Relaxed structures: Fm-3m HoN(100) on P42/mnm SnO2(100)

4 cells of HoN(100) on 3 of SnO2(100), with [001] along [010]; the film is strained by −0.8% and −1.9% in the plane and +0.8% along its normal. The learned potential PET-MAD placed the film on the substrate, for up to three pairs of terminations. DFT then relaxed up to 6 Å on each side of the interface, with the rest of the substrate held and the rest of the film rigid, and the same atoms of each slab alone.

The interface (40 Ho, 40 N, 48 O and 24 Sn atoms), relaxed in r2SCAN+rVV10:
152
Lattice="0 4.7519 0 -9.6145 0 0 0 0 57.6" pbc="T T F"
O -6.41 1.725 7.174
O -3.206 1.725 7.174
O -0.001 1.725 7.174
Sn -8.013 2.321 8.208
Sn -4.808 2.321 8.208
Sn -1.603 2.321 8.208
O -6.41 3.425 9.067
O -3.205 3.425 9.067
O 0 3.425 9.067
O -8.013 0.973 9.725
O -4.809 0.973 9.725
O -1.604 0.973 9.725
Sn -6.411 0.005 10.61
Sn -3.206 0.005 10.61
Sn -0.001 0.005 10.61
O -8.013 3.822 11.517
O -4.809 3.822 11.517
O -1.604 3.822 11.517
O -6.41 1.451 12.069
O -3.205 1.451 12.069
O 0 1.451 12.069
Sn -8.012 2.376 12.982
Sn -4.807 2.376 12.982
Sn -1.602 2.376 12.982
O -6.41 3.3 13.905
O -3.205 3.3 13.905
O 0 3.3 13.905
O -8.012 0.923 14.434
O -4.807 0.923 14.434
O -1.602 0.923 14.434
Sn -6.41 0 15.358
Sn -3.205 0 15.358
Sn 0 0 15.358
O -8.012 3.828 16.281
O -4.807 3.828 16.281
O -1.602 3.828 16.281
O -6.41 1.452 16.81
O -3.205 1.452 16.81
O 0 1.452 16.81
Sn -8.012 2.376 17.734
Sn -4.807 2.376 17.734
Sn -1.602 2.376 17.734
O -6.41 3.3 18.657
O -3.205 3.3 18.657
O 0 3.3 18.657
O -8.012 0.923 19.186
O -4.807 0.923 19.186
O -1.602 0.923 19.186
Sn -6.41 0 20.11
Sn -3.205 0 20.11
Sn 0 0 20.11
O -4.807 3.845 21.027
O -8.01 3.834 21.057
O -1.605 3.834 21.058
O -0.001 1.437 21.598
O -6.43 1.455 21.563
O -3.185 1.455 21.563
Sn -4.808 2.389 22.432
Sn -8.016 2.367 22.509
Sn -1.6 2.368 22.509
O -6.385 3.298 23.437
O -3.231 3.299 23.437
O -0.001 3.321 23.423
O -4.809 0.953 23.845
O -8.042 1.02 24.089
O -1.575 1.021 24.09
Sn -6.41 0.026 24.826
Sn -3.207 0.029 24.826
Sn -0.002 4.572 24.995
O -7.881 3.877 25.91
O -1.738 3.881 25.912
O -4.809 4.62 26.089
Ho -7.253 3.325 28.174
Ho -2.382 3.326 28.174
Ho -4.818 0.918 28.266
N -7.22 0.972 28.393
N -2.416 0.973 28.393
Ho -0.011 0.953 28.381
N -0.011 3.311 28.449
N -4.819 3.236 28.461
Ho -7.201 0.948 30.703
N -4.818 0.927 30.736
Ho -2.435 0.948 30.703
N -0.011 0.946 30.698
Ho -4.818 3.314 30.712
Ho -0.011 3.325 30.732
N -7.227 3.329 30.759
N -2.409 3.329 30.758
N -7.222 0.946 33.158
Ho -4.818 0.946 33.158
N -2.415 0.946 33.158
Ho -0.011 0.946 33.158
Ho -7.222 3.322 33.158
N -4.818 3.322 33.158
Ho -2.415 3.322 33.158
N -0.011 3.322 33.158
Ho -7.222 0.946 35.598
N -4.818 0.946 35.598
Ho -2.415 0.946 35.598
N -0.011 0.946 35.598
N -7.222 3.322 35.598
Ho -4.818 3.322 35.598
N -2.415 3.322 35.598
Ho -0.011 3.322 35.598
N -7.222 0.946 38.038
Ho -4.818 0.946 38.038
N -2.415 0.946 38.038
Ho -0.011 0.946 38.038
Ho -7.222 3.322 38.038
N -4.818 3.322 38.038
Ho -2.415 3.322 38.038
N -0.011 3.322 38.038
Ho -7.222 0.946 40.479
N -4.818 0.946 40.479
Ho -2.415 0.946 40.479
N -0.011 0.946 40.479
N -7.222 3.322 40.479
Ho -4.818 3.322 40.479
N -2.415 3.322 40.479
Ho -0.011 3.322 40.479
N -7.222 0.946 42.919
Ho -4.818 0.946 42.919
N -2.415 0.946 42.919
Ho -0.011 0.946 42.919
Ho -7.222 3.322 42.919
N -4.818 3.322 42.919
Ho -2.415 3.322 42.919
N -0.011 3.322 42.919
Ho -7.222 0.946 45.359
N -4.818 0.946 45.359
Ho -2.415 0.946 45.359
N -0.011 0.946 45.359
N -7.222 3.322 45.359
Ho -4.818 3.322 45.359
N -2.415 3.322 45.359
Ho -0.011 3.322 45.359
Ho -4.817 0.944 47.841
Ho -0.01 0.944 47.841
Ho -7.221 3.32 47.841
Ho -2.413 3.32 47.841
N -7.224 0.947 47.858
N -2.416 0.947 47.858
N -4.82 3.323 47.858
N -0.013 3.323 47.858
N -4.82 0.944 50.207
N -0.013 0.944 50.207
N -7.224 3.32 50.207
N -2.416 3.32 50.207
Ho -7.222 0.943 50.258
Ho -2.415 0.943 50.258
Ho -4.819 3.319 50.258
Ho -0.012 3.319 50.258

The strained slab of Fm-3m HoN(100) alone (40 Ho and 40 N atoms), relaxed in r2SCAN+rVV10:
80
Lattice="0 4.7519 0 -9.6145 0 0 0 0 35.84" pbc="T T F"
Ho -4.823 0.959 7.013
Ho -0.015 0.959 7.013
Ho -7.226 3.335 7.013
Ho -2.419 3.335 7.012
N -7.226 0.96 7.061
N -2.419 0.96 7.061
N -4.822 3.336 7.061
N -0.015 3.336 7.061
Ho -7.226 0.959 9.386
N -4.822 0.96 9.366
Ho -2.419 0.959 9.386
N -0.015 0.96 9.366
N -7.226 3.336 9.366
Ho -4.822 3.335 9.386
N -2.419 3.336 9.366
Ho -0.015 3.335 9.386
N -7.226 0.96 11.821
Ho -4.822 0.96 11.821
N -2.419 0.96 11.821
Ho -0.015 0.96 11.821
Ho -7.226 3.336 11.821
N -4.822 3.336 11.821
Ho -2.419 3.336 11.821
N -0.015 3.336 11.821
Ho -7.226 0.96 14.261
N -4.822 0.96 14.261
Ho -2.419 0.96 14.261
N -0.015 0.96 14.261
N -7.226 3.336 14.261
Ho -4.822 3.336 14.261
N -2.419 3.336 14.261
Ho -0.015 3.336 14.261
N -7.226 0.96 16.701
Ho -4.822 0.96 16.701
N -2.419 0.96 16.701
Ho -0.015 0.96 16.701
Ho -7.226 3.336 16.701
N -4.822 3.336 16.701
Ho -2.419 3.336 16.701
N -0.015 3.336 16.701
Ho -7.226 0.96 19.142
N -4.822 0.96 19.142
Ho -2.419 0.96 19.142
N -0.015 0.96 19.142
N -7.226 3.336 19.142
Ho -4.822 3.336 19.142
N -2.419 3.336 19.142
Ho -0.015 3.336 19.142
N -7.226 0.96 21.582
Ho -4.822 0.96 21.582
N -2.419 0.96 21.582
Ho -0.015 0.96 21.582
Ho -7.226 3.336 21.582
N -4.822 3.336 21.582
Ho -2.419 3.336 21.582
N -0.015 3.336 21.582
Ho -7.226 0.96 24.022
N -4.822 0.96 24.022
Ho -2.419 0.96 24.022
N -0.015 0.96 24.022
N -7.226 3.336 24.022
Ho -4.822 3.336 24.022
N -2.419 3.336 24.022
Ho -0.015 3.336 24.022
N -7.228 0.96 26.521
Ho -4.821 0.957 26.504
N -2.421 0.96 26.521
Ho -0.014 0.957 26.504
Ho -7.225 3.333 26.504
N -4.824 3.336 26.521
Ho -2.417 3.333 26.504
N -0.017 3.336 26.521
Ho -7.227 0.956 28.92
N -4.824 0.958 28.87
Ho -2.419 0.956 28.92
N -0.017 0.958 28.87
N -7.228 3.333 28.87
Ho -4.823 3.332 28.92
N -2.421 3.333 28.87
Ho -0.016 3.332 28.92
